Relaxed point defects in HfZr3O8 (P1)

Each is one defect in a periodic cell, named by the atoms that it adds and removes. Nearby atoms may have rearranged, and its site needn't be the most stable one. Unless it was free, the lattice is the bulk crystal's, which may come from another functional.

Hf in place of one O atom (Hf9O63Zr24, charge -2), loosely relaxed in r2SCAN:
96
Lattice="0.0025 0.0176 10.5525 -10.1232 0.0099 5.2756 -0.0261 -10.1681 5.2788" pbc="T T T"
O -1.017 -1.272 1.576
Zr -2.367 0 2.618
O -4.036 -0.705 3.588
O -1.362 -3.823 4.037
O -1.384 -1.28 4.201
O -6.442 -1.237 4.216
O -1.217 -6.384 4.289
O -4.048 -3.336 4.708
Hf -0.035 -0.027 5.288
Hf -4.97 -5.097 5.399
Zr -2.413 -7.592 5.559
Zr -7.393 -2.563 5.576
Zr -2.411 -2.536 5.571
O -8.482 -0.775 6.127
O -3.431 -0.75 6.176
O -3.318 -5.829 6.279
O -1.049 -8.922 6.623
O -6.032 -3.786 6.629
O -1.054 -3.782 6.608
O -1.01 -1.267 6.83
O -6.064 -1.226 6.818
O -0.908 -6.372 6.888
O -6.06 -6.315 6.914
O -3.379 -8.364 7.383
O -3.368 -3.282 7.383
O -8.4 -3.209 7.355
Zr -7.449 -5.065 7.914
Zr -7.467 -0.021 7.894
Zr -2.338 -0.023 7.923
Zr -2.239 -5.096 7.954
Zr -5.074 -7.631 8.242
Zr -10.124 -2.554 8.238
Zr -0.092 -2.596 8.249
Zr -5.034 -2.493 8.2
O -3.969 -5.874 8.839
O -9.101 -5.777 8.833
O -9.141 -0.74 8.789
O -4.072 -0.69 8.802
O -6.433 -3.756 9.217
O -6.434 -8.881 9.298
O -1.413 -8.924 9.322
O -1.348 -6.359 9.508
O -6.43 -6.313 9.542
O -1.491 -3.766 9.452
O -1.387 -1.251 9.543
O -6.429 -1.238 9.457
O -9.101 -8.351 10.035
O -4.077 -8.38 10.029
O -9.122 -3.282 10.001
O -4.101 -3.192 10.01
Hf -5.066 -5.004 10.368
Hf -5.109 -10.133 10.551
Hf -10.126 -5.061 10.594
Hf -5.113 -0.004 10.567
Zr -7.441 -2.472 10.821
Zr -2.396 -7.637 10.909
Zr -7.411 -7.52 10.974
Zr -2.386 -2.566 10.954
O -8.43 -0.588 11.371
O -3.463 -5.823 11.541
O -8.456 -5.727 11.492
O -3.486 -0.816 11.521
O -6.165 -3.766 11.85
O -6.06 -8.855 11.936
O -0.98 -8.914 11.938
O -0.911 -3.803 11.965
O -0.941 -6.385 12.089
O -6.106 -1.173 12.091
O -8.481 -8.42 12.624
O -3.33 -8.421 12.618
O -8.434 -2.867 12.593
O -3.466 -3.456 12.667
Hf -5.089 -5.136 13.128
Zr -2.219 -5.148 13.223
Zr -7.95 -4.737 13.309
Zr -5.112 -2.381 13.473
Zr -5.041 -7.818 13.572
Zr -10.134 -7.706 13.562
O -9.162 -0.645 14.069
O -8.923 -6.195 14.346
O -3.678 -6.152 14.352
O -6.382 -3.817 14.496
O -6.542 -8.918 14.609
O -1.362 -8.884 14.555
O -6.138 -6.365 14.843
O -8.978 -3.424 15.18
O -9.163 -8.462 15.331
O -4.024 -8.528 15.353
Hf -0.026 -10.14 15.811
Hf -10.129 -5.077 15.754
Zr -7.477 -7.52 16.059
O -8.436 -5.714 16.738
O -6.061 -8.829 17.172
O -8.389 -8.239 17.919
Zr -7.515 -10.092 18.444
Zr -10.084 -7.619 18.822

Hf in place of one O atom (Hf9O63Zr24, charge -4), loosely relaxed in r2SCAN:
96
Lattice="0.0025 0.0176 10.5525 -10.1232 0.0099 5.2756 -0.0261 -10.1681 5.2788" pbc="T T T"
O -0.995 -1.251 1.615
Zr -2.432 -0.012 2.649
Zr -0.027 -2.589 2.975
O -4.121 -0.602 3.603
O -1.34 -3.877 4.04
O -1.386 -1.317 4.235
O -1.331 -6.37 4.255
O -6.426 -1.271 4.25
O -4.07 -3.225 4.782
Hf -0.028 -10.143 5.319
Hf -5.062 -5.055 5.28
Zr -2.413 -7.618 5.596
Zr -7.387 -2.582 5.582
Zr -2.332 -2.611 5.589
O -8.488 -0.864 6.036
O -3.314 -5.73 6.123
O -3.308 -0.86 6.106
O -1.167 -8.936 6.624
O -6.013 -3.77 6.689
O -0.933 -3.844 6.672
O -0.959 -6.359 6.833
O -0.939 -1.303 6.843
O -5.854 -1.231 6.792
O -5.857 -6.222 6.873
O -3.38 -8.26 7.413
O -8.399 -3.2 7.431
O -3.291 -3.241 7.425
Zr -7.483 -0.318 7.844
Zr -7.421 -5.08 7.948
Zr -2.347 -5.103 7.921
Zr -2.356 -0.119 7.88
Zr -5.015 -2.537 8.249
Zr -0.213 -7.705 8.263
Zr -5.107 -7.604 8.315
O -9.125 -5.833 8.809
O -4.063 -5.721 8.786
O -9.173 -0.819 8.893
O -4.027 -0.754 8.866
O -6.389 -3.784 9.327
O -1.311 -3.833 9.299
O -1.437 -8.984 9.363
O -6.442 -8.911 9.416
O -6.436 -6.319 9.502
O -1.411 -6.35 9.472
O -6.413 -1.251 9.498
O -1.329 -1.286 9.541
O -9.233 -8.364 10.024
O -4.093 -8.205 10.035
O -9.102 -3.309 10.021
O -4.021 -3.231 10.025
Hf -10.119 -5.087 10.539
Hf -5.043 -5.034 10.507
Hf -10.112 -0.004 10.562
Hf -4.993 -9.993 10.735
Zr -7.43 -2.525 10.915
Zr -2.363 -2.513 10.925
Zr -7.526 -7.534 10.967
Zr -2.405 -7.544 11.072
O -3.275 -5.631 11.342
O -8.412 -5.684 11.391
O -3.428 -0.66 11.445
O -8.441 -0.741 11.462
O -0.947 -3.802 11.905
O -5.993 -3.741 11.931
O -1.056 -8.932 11.988
O -0.753 -6.306 12
O -5.777 -6.224 12
O -6.313 -8.817 12.125
O -6.049 -1.212 12.137
O -3.701 -8.847 12.348
O -8.837 -8.71 12.516
O -8.394 -3.249 12.657
O -3.307 -3.136 12.71
Zr -2.296 -5.177 13.14
Zr -7.304 -5.145 13.119
Zr -7.406 -0.003 13.273
Zr -4.751 -7.455 13.449
Zr -0.132 -7.657 13.541
Zr -10.075 -2.542 13.533
Zr -5.046 -2.48 13.563
Hf -7.524 -7.924 13.939
O -9.024 -6.037 14.103
O -4.028 -5.578 14.115
O -9.137 -0.722 14.087
O -1.488 -8.943 14.579
O -6.39 -3.816 14.594
O -6.312 -6.371 14.802
O -9.063 -3.336 15.245
O -9.16 -8.362 15.335
O -4.083 -8.335 15.283
Hf -5.169 -10.078 15.779
Hf -10.1 -5.092 15.757
Zr -7.429 -7.45 16.567
O -8.347 -5.564 16.681
O -6.026 -8.859 17.314
O -8.561 -8.483 18.021

Hf in place of one O atom (Hf9O63Zr24, charge +3, atomic moments summing to 0.7 μB), loosely relaxed in r2SCAN:
96
Lattice="0.0025 0.0176 10.5525 -10.1232 0.0099 5.2756 -0.0261 -10.1681 5.2788" pbc="T T T"
O -1.009 -1.292 1.578
Zr -2.351 -0.049 2.643
O -4.063 -0.68 3.581
O -1.301 -3.84 4.045
O -1.345 -1.28 4.218
O -6.42 -1.208 4.234
O -1.307 -6.353 4.263
O -4.022 -3.274 4.759
Hf -5.081 -5.027 5.328
Zr -2.357 -7.619 5.626
Zr -7.43 -2.503 5.584
Zr -2.348 -2.53 5.587
O -3.375 -0.692 6.132
O -3.46 -5.814 6.224
O -8.534 -0.825 6.22
O -0.965 -3.812 6.639
O -0.943 -8.915 6.686
O -6.036 -3.747 6.668
O -0.945 -1.253 6.823
O -5.969 -1.15 6.821
O -6.08 -6.286 6.889
O -1.093 -6.301 6.875
O -3.271 -8.331 7.445
O -8.412 -3.254 7.354
O -3.315 -3.191 7.401
Zr -2.412 -5.01 7.933
Zr -7.444 -0.144 7.948
Zr -2.353 -0.056 7.894
Zr -7.426 -4.994 7.953
Zr -4.975 -7.567 8.208
Zr -10.116 -2.558 8.241
Zr -5.027 -2.489 8.246
Zr -0.007 -2.549 8.231
Zr -0.341 -7.589 8.292
O -4.012 -0.72 8.85
O -4.003 -5.791 8.881
O -9.117 -0.833 8.882
O -8.912 -6.071 9.014
O -6.385 -8.846 9.168
O -1.314 -3.818 9.32
O -6.373 -3.741 9.305
O -1.439 -8.942 9.413
O -6.313 -6.22 9.451
O -1.353 -1.288 9.487
O -6.38 -1.214 9.511
O -1.416 -6.326 9.58
O -9.01 -3.474 9.948
O -9.187 -8.542 9.96
O -4.014 -3.302 10.021
O -4.155 -8.307 10.09
Zr -7.573 -7.469 10.369
Hf -5.096 -10.117 10.52
Hf -0.021 -0.063 10.547
Hf -10.106 -5.108 10.611
Hf -5.031 -5.035 10.596
Hf -10.121 -0.003 10.551
Zr -7.415 -2.494 10.832
Zr -2.415 -7.631 10.93
Zr -2.347 -2.537 10.875
O -8.427 -0.683 11.422
O -3.395 -0.7 11.467
O -8.563 -6.139 11.642
O -3.453 -5.852 11.568
O -6.855 -8.763 11.827
O -0.977 -8.883 11.941
O -6.04 -3.752 11.926
O -0.954 -3.822 11.92
O -6.029 -1.219 12.126
O -6.106 -6.32 12.223
O -1.019 -6.341 12.18
O -8.475 -3.225 12.532
O -3.422 -8.444 12.63
O -3.318 -3.23 12.675
Zr -2.313 -5.03 13.211
Zr -7.408 -4.848 13.246
Zr -7.416 -0.025 13.188
Hf -7.684 -7.488 13.351
Zr -0.087 -7.674 13.53
Zr -5.008 -2.471 13.519
Zr -4.842 -7.451 13.59
O -9.105 -5.932 14.11
O -9.077 -0.809 14.12
O -4.009 -5.729 14.197
O -6.348 -8.83 14.414
O -1.446 -8.908 14.593
O -6.332 -3.729 14.603
O -6.502 -6.328 14.822
O -8.964 -8.368 15.08
O -8.995 -3.419 15.196
O -4.048 -8.318 15.354
Hf -5.057 -10.12 15.821
Hf -10.109 -5.085 15.822
Zr -7.446 -7.577 16.354
O -8.511 -5.816 16.84
O -6.028 -8.844 17.172
O -8.477 -8.383 17.939

Hf in place of one O atom (Hf9O63Zr24, charge +1, atomic moments summing to 0.7 μB), loosely relaxed in r2SCAN:
96
Lattice="0.0025 0.0176 10.5525 -10.1232 0.0099 5.2756 -0.0261 -10.1681 5.2788" pbc="T T T"
O -1.005 -1.283 1.589
Zr -2.38 -0.041 2.646
O -4.076 -0.671 3.578
O -1.326 -3.836 4.033
O -1.329 -6.354 4.24
O -1.354 -1.281 4.226
O -6.43 -1.21 4.258
O -4.019 -3.28 4.759
Hf -5.067 -5.052 5.304
Zr -2.383 -7.617 5.596
Zr -7.408 -2.538 5.6
Zr -2.354 -2.523 5.599
O -3.392 -0.691 6.142
O -3.434 -5.804 6.198
O -8.498 -0.813 6.194
O -1.019 -8.919 6.648
O -0.966 -3.804 6.647
O -6.03 -3.795 6.671
O -1.07 -6.313 6.844
O -5.979 -1.242 6.828
O -0.968 -1.245 6.841
O -6.062 -6.314 6.883
O -3.32 -8.329 7.42
O -8.413 -3.277 7.367
O -3.318 -3.21 7.407
Zr -7.42 -5.052 7.946
Zr -2.394 -5.041 7.929
Zr -7.446 -0.154 7.926
Zr -2.364 -0.027 7.896
Zr -5.018 -7.595 8.231
Zr -0.276 -7.635 8.231
Zr -10.122 -2.564 8.242
Zr -0.017 -2.529 8.244
Zr -5.03 -2.52 8.255
O -4.028 -0.72 8.837
O -4.023 -5.779 8.853
O -9.121 -0.833 8.864
O -8.958 -6.019 8.982
O -6.408 -8.865 9.217
O -6.395 -3.764 9.308
O -1.324 -3.818 9.315
O -1.447 -8.948 9.377
O -6.339 -6.254 9.474
O -1.393 -6.333 9.549
O -1.357 -1.276 9.511
O -6.378 -1.233 9.522
O -9.185 -8.501 9.984
O -9.054 -3.405 9.978
O -4.025 -3.296 10.032
O -4.133 -8.308 10.075
Zr -7.552 -7.51 10.541
Hf -10.116 0.016 10.53
Hf -5.144 -10.089 10.595
Hf -10.12 -5.096 10.59
Hf -5.056 -5.048 10.588
Hf -0.012 -0.032 10.568
Zr -7.427 -2.49 10.841
Zr -2.402 -7.63 10.908
Zr -2.349 -2.542 10.882
O -8.433 -0.675 11.417
O -3.433 -5.825 11.519
O -3.409 -0.718 11.465
O -8.538 -5.906 11.6
O -0.969 -8.883 11.921
O -6.389 -8.829 11.905
O -0.957 -3.82 11.913
O -6.037 -3.734 11.925
O -6.046 -1.217 12.142
O -6.117 -6.278 12.165
O -1.002 -6.338 12.159
O -3.377 -8.405 12.63
O -8.452 -3.162 12.584
O -3.321 -3.222 12.685
Zr -2.332 -5.055 13.203
Zr -7.408 -4.843 13.228
Zr -7.425 -0.008 13.199
Hf -7.648 -7.503 13.327
Zr -0.055 -7.663 13.521
Zr -5.006 -2.451 13.533
Zr -4.945 -7.515 13.554
O -9.072 -5.918 14.127
O -9.106 -0.763 14.112
O -4.012 -5.764 14.157
O -6.437 -8.853 14.548
O -1.421 -8.903 14.576
O -6.335 -3.722 14.61
O -6.448 -6.305 14.823
O -9.032 -8.386 15.129
O -9.017 -3.391 15.216
O -4.063 -8.35 15.329
Hf -5.078 -10.128 15.832
Hf -10.103 -5.099 15.807
Zr -7.436 -7.602 16.277
O -8.49 -5.819 16.811
O -6.03 -8.863 17.207
O -8.468 -8.38 17.933

Hf in place of one O atom (Hf9O63Zr24, charge +5, atomic moments summing to 0.8 μB), loosely relaxed in r2SCAN:
96
Lattice="0.0025 0.0176 10.5525 -10.1232 0.0099 5.2756 -0.0261 -10.1681 5.2788" pbc="T T T"
O -1.027 -1.268 1.553
O -3.916 -0.483 3.733
O -1.325 -3.793 4.047
O -6.308 -1.388 4.189
O -1.38 -1.258 4.243
O -1.31 -6.356 4.273
O -4.034 -3.368 4.477
Hf -0.035 -10.146 5.303
Hf -0.018 -0.01 5.323
Zr -2.387 -7.636 5.615
Zr -7.507 -2.456 5.611
Zr -2.379 -2.53 5.577
Hf -4.823 -4.816 5.748
O -8.505 -0.757 6.223
O -3.269 -5.923 6.287
O -3.525 -0.912 6.315
O -1.005 -8.9 6.678
O -1.034 -3.795 6.668
O -6.153 -3.636 6.678
O -6.036 -6.277 6.825
O -0.892 -6.341 6.907
O -1.044 -1.27 6.862
O -6.14 -1.131 6.868
O -3.621 -3.562 7.111
O -8.518 -3.306 7.292
O -3.378 -8.388 7.39
Zr -2.28 -10.093 7.933
Zr -2.258 -5.13 7.936
Zr -7.489 -5.042 7.918
Zr -2.342 -0.004 7.951
Zr -0.048 -2.479 8.249
Zr -5.053 -2.374 8.16
Zr -5.078 -7.68 8.287
Zr -0.021 -7.674 8.296
Zr -10.107 -2.496 8.251
O -3.977 -5.888 8.816
O -9.118 -5.825 8.845
O -9.139 -0.726 8.841
O -4.041 -0.695 8.905
O -6.38 -3.715 9.208
O -1.298 -3.789 9.329
O -6.464 -8.943 9.372
O -1.404 -8.877 9.368
O -6.439 -1.164 9.496
O -1.379 -1.24 9.536
O -6.415 -6.31 9.56
O -1.398 -6.318 9.566
O -3.943 -3.27 9.825
O -9.096 -8.38 10.044
O -9.082 -3.316 9.963
O -4.123 -8.309 10.098
Hf -5.01 -4.955 10.233
Hf -10.112 -5.064 10.574
Hf -5.136 -10.116 10.651
Zr -7.454 -2.49 10.811
Zr -2.395 -7.648 10.886
Zr -2.323 -2.559 10.882
Zr -7.479 -7.562 10.954
O -8.452 -5.755 11.493
O -8.487 -0.69 11.472
O -3.74 -5.771 11.707
O -3.591 -0.927 11.703
O -6.094 -3.864 11.827
O -0.962 -3.821 11.941
O -1.011 -8.908 11.955
O -6.068 -8.806 11.988
O -1.036 -6.373 12.118
O -6.154 -1.21 12.08
O -3.355 -8.435 12.625
O -3.392 -3.386 12.588
O -8.485 -3.121 12.563
O -8.491 -8.364 12.651
O -6.257 -6.322 12.797
Zr -7.509 -10.085 13.256
Zr -2.141 -5.09 13.265
Zr -7.808 -4.872 13.301
Hf -4.916 -4.745 13.255
Zr -4.739 -1.96 13.301
Zr -7.456 -0.02 13.252
Zr -4.967 -7.792 13.572
O -9.104 -5.996 14.241
O -9.087 -0.791 14.198
O -3.977 -6.083 14.418
O -1.337 -8.892 14.594
O -6.462 -8.73 14.689
O -6.329 -4.53 14.749
O -8.915 -3.512 15.08
O -3.992 -8.53 15.329
O -9.131 -8.431 15.329
Hf -5.139 -10.135 15.871
Hf -10.125 -5.104 15.862
Zr -7.54 -7.664 16.315
O -8.486 -5.874 16.781
O -6.065 -8.872 17.293
O -8.444 -8.382 17.978
Zr -10.133 -7.62 18.843

Hf in place of one O atom (Hf9O63Zr24, charge -1, atomic moments summing to 0.7 μB), loosely relaxed in r2SCAN:
96
Lattice="0.0025 0.0176 10.5525 -10.1232 0.0099 5.2756 -0.0261 -10.1681 5.2788" pbc="T T T"
O -1.019 -1.271 1.581
O -4.033 -0.687 3.594
O -1.352 -3.82 4.041
O -1.373 -1.274 4.214
O -6.433 -1.232 4.223
O -1.225 -6.385 4.291
O -4.021 -3.339 4.709
Hf -0.038 -10.153 5.277
Hf -0.026 0.004 5.284
Hf -4.992 -5.087 5.37
Zr -2.422 -7.589 5.566
Zr -7.408 -2.557 5.569
Zr -2.384 -2.545 5.584
O -8.487 -0.777 6.139
O -3.432 -0.768 6.185
O -3.345 -5.826 6.272
O -1.047 -8.91 6.631
O -6.04 -3.781 6.61
O -1.01 -3.805 6.64
O -1.003 -1.257 6.831
O -6.069 -1.22 6.824
O -6.057 -6.325 6.901
O -0.944 -6.346 6.9
O -8.42 -3.232 7.334
O -3.377 -8.363 7.389
O -3.353 -3.29 7.381
Zr -2.385 -10.162 7.908
Zr -7.448 -5.071 7.903
Zr -7.465 -0.01 7.899
Zr -2.343 -0.022 7.921
Zr -2.308 -5.109 7.952
Zr -5.082 -7.645 8.247
Zr -10.12 -2.541 8.241
Zr -5.034 -2.493 8.186
Zr -0.065 -2.541 8.248
Zr -0.028 -7.69 8.278
O -3.994 -5.882 8.824
O -9.099 -5.787 8.821
O -9.132 -0.734 8.798
O -4.055 -0.712 8.819
O -6.425 -3.757 9.195
O -6.443 -8.882 9.316
O -1.409 -8.915 9.325
O -1.392 -3.82 9.395
O -1.389 -6.355 9.534
O -6.441 -6.318 9.533
O -1.38 -1.267 9.547
O -6.413 -1.243 9.456
O -9.11 -8.356 10.041
O -4.083 -8.376 10.035
O -9.113 -3.286 9.988
O -4.057 -3.231 9.979
Hf -5.082 -5.005 10.355
Hf -5.106 -10.134 10.566
Hf -10.123 -5.064 10.575
Hf -0.023 -5.128 10.557
Hf -5.097 -0.024 10.572
Zr -7.438 -2.464 10.81
Zr -2.411 -7.631 10.914
Zr -2.377 -2.573 10.925
Zr -7.421 -7.534 10.961
O -8.428 -0.576 11.375
O -3.474 -5.823 11.546
O -8.461 -5.727 11.491
O -3.483 -0.849 11.536
O -6.142 -3.757 11.826
O -0.98 -8.902 11.943
O -6.066 -8.843 11.947
O -0.931 -3.803 11.953
O -0.945 -6.374 12.11
O -6.104 -1.177 12.098
O -8.478 -8.399 12.638
O -3.338 -8.435 12.624
O -8.419 -2.868 12.582
O -3.454 -3.439 12.658
Hf -5.081 -5.116 13.131
Zr -2.235 -5.14 13.236
Zr -7.893 -4.73 13.283
Zr -5.083 -2.36 13.473
Zr -5.035 -7.836 13.591
O -9.155 -0.654 14.086
O -9.089 -6.054 14.247
O -3.699 -6.168 14.357
O -6.358 -3.786 14.481
O -6.531 -8.929 14.632
O -1.365 -8.894 14.564
O -6.202 -6.347 14.809
O -8.973 -3.46 15.156
O -9.154 -8.403 15.326
O -4.025 -8.537 15.368
Zr -7.431 -7.567 16.1
O -8.429 -5.757 16.715
O -6.049 -8.846 17.195
O -8.387 -8.256 17.933
Zr -7.505 -10.103 18.457
Zr -10.087 -7.63 18.831

Hf in place of one O atom (Hf9O63Zr24, charge -3, atomic moments summing to 0.8 μB), loosely relaxed in r2SCAN:
96
Lattice="0.0025 0.0176 10.5525 -10.1232 0.0099 5.2756 -0.0261 -10.1681 5.2788" pbc="T T T"
O -0.993 -1.257 1.611
Zr -2.435 -0.025 2.643
Zr -0.019 -2.581 2.977
O -4.12 -0.605 3.604
O -1.334 -3.871 4.039
O -1.38 -1.312 4.236
O -1.332 -6.369 4.251
O -6.427 -1.272 4.253
O -4.069 -3.224 4.782
Hf -0.029 -10.151 5.314
Hf -5.059 -5.055 5.285
Zr -2.409 -7.623 5.595
Zr -7.384 -2.599 5.559
Zr -2.33 -2.613 5.586
O -3.315 -5.739 6.121
O -8.483 -0.856 6.062
O -3.334 -0.877 6.116
O -1.162 -8.941 6.631
O -6.008 -3.771 6.676
O -0.932 -3.847 6.67
O -0.96 -6.367 6.839
O -0.947 -1.301 6.845
O -5.909 -1.249 6.804
O -5.87 -6.218 6.883
O -3.376 -8.264 7.416
O -3.29 -3.249 7.426
O -8.357 -3.144 7.436
Zr -7.483 -0.326 7.843
Zr -2.351 -5.102 7.917
Zr -2.36 -0.118 7.883
Zr -7.413 -5.061 7.955
Zr -5.005 -2.541 8.248
Zr -0.245 -7.711 8.27
Zr -5.105 -7.608 8.308
O -9.118 -5.832 8.806
O -4.059 -5.731 8.788
O -9.171 -0.798 8.89
O -4.033 -0.758 8.861
O -6.38 -3.778 9.325
O -1.312 -3.839 9.301
O -1.456 -8.978 9.372
O -6.444 -8.91 9.407
O -1.408 -6.361 9.472
O -6.439 -6.316 9.496
O -1.33 -1.287 9.54
O -6.418 -1.244 9.504
O -9.231 -8.363 10.034
O -4.109 -8.216 10.038
O -9.097 -3.308 10.016
O -4.018 -3.233 10.027
Hf -10.117 -5.085 10.537
Hf -5.04 -5.035 10.505
Hf -10.118 -0.001 10.573
Hf -4.995 -10.005 10.726
Zr -7.518 -7.534 10.941
Zr -7.427 -2.524 10.916
Zr -2.355 -2.522 10.92
Zr -2.408 -7.559 11.052
O -3.271 -5.638 11.346
O -8.407 -5.689 11.391
O -3.424 -0.662 11.444
O -8.447 -0.736 11.464
O -0.931 -3.807 11.911
O -5.992 -3.744 11.929
O -1.057 -8.927 11.991
O -0.781 -6.323 12.012
O -5.788 -6.236 11.996
O -6.326 -8.827 12.118
O -6.048 -1.213 12.138
O -3.695 -8.85 12.34
O -8.832 -8.674 12.536
O -8.395 -3.241 12.657
O -3.298 -3.134 12.71
Zr -2.298 -5.158 13.15
Zr -7.306 -5.129 13.12
Zr -7.403 -0.008 13.27
Zr -4.72 -7.445 13.441
Zr -0.114 -7.661 13.55
Zr -10.079 -2.543 13.531
Zr -5.041 -2.486 13.559
Hf -7.516 -7.893 13.918
O -9.019 -6.053 14.106
O -4.036 -5.558 14.107
O -9.132 -0.724 14.1
O -1.48 -8.94 14.577
O -6.388 -3.814 14.592
O -6.318 -6.371 14.804
O -9.067 -3.342 15.247
O -9.155 -8.365 15.309
O -4.08 -8.333 15.278
Hf -5.16 -10.084 15.783
Hf -10.106 -5.095 15.766
Zr -7.435 -7.44 16.574
O -8.359 -5.555 16.699
O -6.033 -8.854 17.302
O -8.562 -8.479 18.025

Hf in place of one O atom (Hf9O63Zr24, charge -5, atomic moments summing to 0.7 μB), loosely relaxed in r2SCAN:
96
Lattice="0.0025 0.0176 10.5525 -10.1232 0.0099 5.2756 -0.0261 -10.1681 5.2788" pbc="T T T"
O -0.999 -1.246 1.61
Zr -2.463 -0.005 2.626
Zr -0.03 -2.585 2.971
O -4.137 -0.595 3.61
O -1.34 -3.878 4.037
O -1.329 -6.372 4.249
O -6.454 -1.298 4.227
O -1.393 -1.321 4.229
O -4.072 -3.216 4.775
Hf -0.031 -10.151 5.308
Hf -5.049 -5.05 5.266
Zr -2.404 -7.619 5.605
Zr -7.389 -2.586 5.584
Zr -2.331 -2.615 5.583
O -8.488 -0.851 6.034
O -3.29 -5.715 6.104
O -3.307 -0.87 6.103
O -1.15 -8.936 6.629
O -6.008 -3.764 6.686
O -0.929 -3.846 6.663
O -0.948 -6.36 6.834
O -0.949 -1.31 6.842
O -5.859 -1.233 6.777
O -5.812 -6.207 6.851
O -3.364 -8.24 7.418
O -8.398 -3.187 7.429
O -3.29 -3.245 7.42
Zr -7.476 -0.319 7.847
Zr -7.412 -5.089 7.936
Zr -2.344 -5.101 7.915
Zr -2.358 -0.133 7.886
Zr -0.222 -7.71 8.277
Zr -5.136 -7.6 8.322
Zr -5.014 -2.537 8.254
O -9.132 -5.826 8.801
O -4.058 -5.71 8.78
O -9.186 -0.808 8.88
O -4.017 -0.776 8.856
O -6.387 -3.789 9.331
O -1.306 -3.834 9.283
O -1.453 -8.989 9.363
O -6.458 -8.934 9.46
O -1.412 -6.351 9.469
O -6.44 -6.317 9.506
O -6.432 -1.262 9.479
O -1.326 -1.29 9.537
O -9.245 -8.357 10.04
O -4.106 -8.187 10.045
O -9.107 -3.306 10.018
O -4.026 -3.233 10.022
Hf -10.113 -5.089 10.53
Hf -5.038 -5.037 10.498
Hf -10.118 -0.009 10.559
Hf -4.98 -9.973 10.754
Zr -7.424 -2.535 10.916
Zr -2.388 -2.489 10.927
Zr -7.519 -7.546 10.993
Zr -2.402 -7.546 11.063
O -3.251 -5.604 11.327
O -8.403 -5.688 11.391
O -3.438 -0.655 11.442
O -8.466 -0.774 11.466
O -5.987 -3.757 11.933
O -0.946 -3.792 11.898
O -1.06 -8.932 11.994
O -0.746 -6.312 11.996
O -5.772 -6.239 11.986
O -6.298 -8.817 12.141
O -6.078 -1.236 12.131
O -3.7 -8.866 12.337
O -8.808 -8.672 12.551
O -8.396 -3.269 12.657
O -3.31 -3.124 12.712
Zr -7.3 -5.154 13.124
Zr -2.293 -5.163 13.132
Zr -7.389 -0.017 13.278
Zr -4.744 -7.471 13.428
Zr -0.127 -7.665 13.547
Zr -10.066 -2.542 13.522
Zr -5.062 -2.48 13.554
Hf -7.522 -7.941 14.032
O -9.03 -6.036 14.103
O -4.024 -5.568 14.092
O -9.143 -0.721 14.084
O -1.491 -8.946 14.579
O -6.389 -3.824 14.599
O -6.292 -6.377 14.788
O -9.071 -3.317 15.247
O -9.192 -8.37 15.341
O -4.073 -8.316 15.283
Hf -5.242 -9.989 15.727
Hf -10.097 -5.084 15.755
Zr -7.399 -7.443 16.65
O -8.337 -5.536 16.663
O -5.955 -8.896 17.387
O -8.578 -8.52 18.025

Zr in place of one O atom (Hf8O63Zr25, charge +2), loosely relaxed in r2SCAN:
96
Lattice="0.0025 0.0176 10.5525 -10.1232 0.0099 5.2756 -0.0261 -10.1681 5.2788" pbc="T T T"
O -0.999 -1.285 1.585
Zr -2.36 -0.047 2.65
O -4.073 -0.664 3.582
O -1.317 -3.832 4.041
O -1.344 -1.275 4.221
O -1.311 -6.349 4.259
O -6.43 -1.2 4.25
O -4.027 -3.276 4.759
Hf -5.072 -5.044 5.304
Hf 0.001 0 5.272
Zr -2.357 -7.619 5.614
Zr -7.419 -2.519 5.589
Zr -2.355 -2.518 5.592
O -3.388 -0.68 6.136
O -3.438 -5.806 6.193
O -8.51 -0.81 6.225
O -0.965 -3.803 6.643
O -0.94 -8.909 6.698
O -6.031 -3.78 6.663
O -6.06 -6.308 6.847
O -5.966 -1.222 6.832
O -0.968 -1.249 6.84
O -1.087 -6.307 6.875
O -3.28 -8.331 7.427
O -8.404 -3.263 7.368
O -3.314 -3.197 7.398
Zr -7.41 -5.034 7.917
Zr -2.401 -5.014 7.926
Zr -2.363 -0.036 7.9
Zr -7.413 -0.178 7.955
Zr -4.994 -7.584 8.188
Zr -10.114 -2.557 8.246
Zr -0.012 -2.534 8.24
Zr -0.31 -7.591 8.303
Zr -5.02 -2.522 8.258
O -4.012 -5.776 8.846
O -4.025 -0.721 8.844
O -9.105 -0.831 8.876
O -8.912 -6.042 9.011
O -6.394 -8.843 9.177
O -6.389 -3.765 9.309
O -1.324 -3.811 9.318
O -1.472 -8.936 9.412
O -6.309 -6.236 9.406
O -1.354 -1.274 9.503
O -6.371 -1.245 9.521
O -1.414 -6.322 9.578
O -9.147 -8.5 10.024
O -9.04 -3.435 9.976
O -4.016 -3.293 10.029
O -4.162 -8.289 10.082
Zr -7.502 -7.437 10.453
Hf -5.131 -10.092 10.56
Hf -10.119 -5.102 10.607
Hf -5.033 -5.042 10.574
Hf -0.004 -0.042 10.562
Zr -7.424 -2.501 10.845
Zr -2.422 -7.634 10.937
Zr -2.342 -2.533 10.885
O -8.435 -0.692 11.424
O -3.429 -5.82 11.529
O -3.391 -0.698 11.468
O -8.584 -6.057 11.631
O -6.656 -8.861 11.827
O -0.983 -8.884 11.948
O -6.034 -3.754 11.928
O -0.958 -3.816 11.927
O -6.12 -6.317 12.093
O -6.037 -1.222 12.135
O -1.004 -6.342 12.185
O -3.431 -8.426 12.632
O -8.46 -3.212 12.571
O -3.32 -3.214 12.684
Zr -2.325 -5.041 13.211
Zr -7.401 -4.872 13.219
Zr -7.421 -0.005 13.187
Zr -7.69 -7.534 13.301
Zr -0.048 -7.667 13.54
Zr -5.009 -2.458 13.532
Zr -4.933 -7.488 13.583
O -9.095 -0.768 14.117
O -9.098 -5.898 14.151
O -4.023 -5.747 14.157
O -6.4 -8.878 14.521
O -1.415 -8.903 14.601
O -6.35 -3.728 14.6
O -6.478 -6.314 14.788
O -9.049 -8.413 15.117
O -9.028 -3.372 15.229
O -4.053 -8.327 15.341
Hf -5.065 -10.127 15.833
Hf -10.108 -5.08 15.825
Zr -7.449 -7.599 16.261
O -8.5 -5.819 16.818
O -6.033 -8.857 17.184
O -8.474 -8.38 17.931
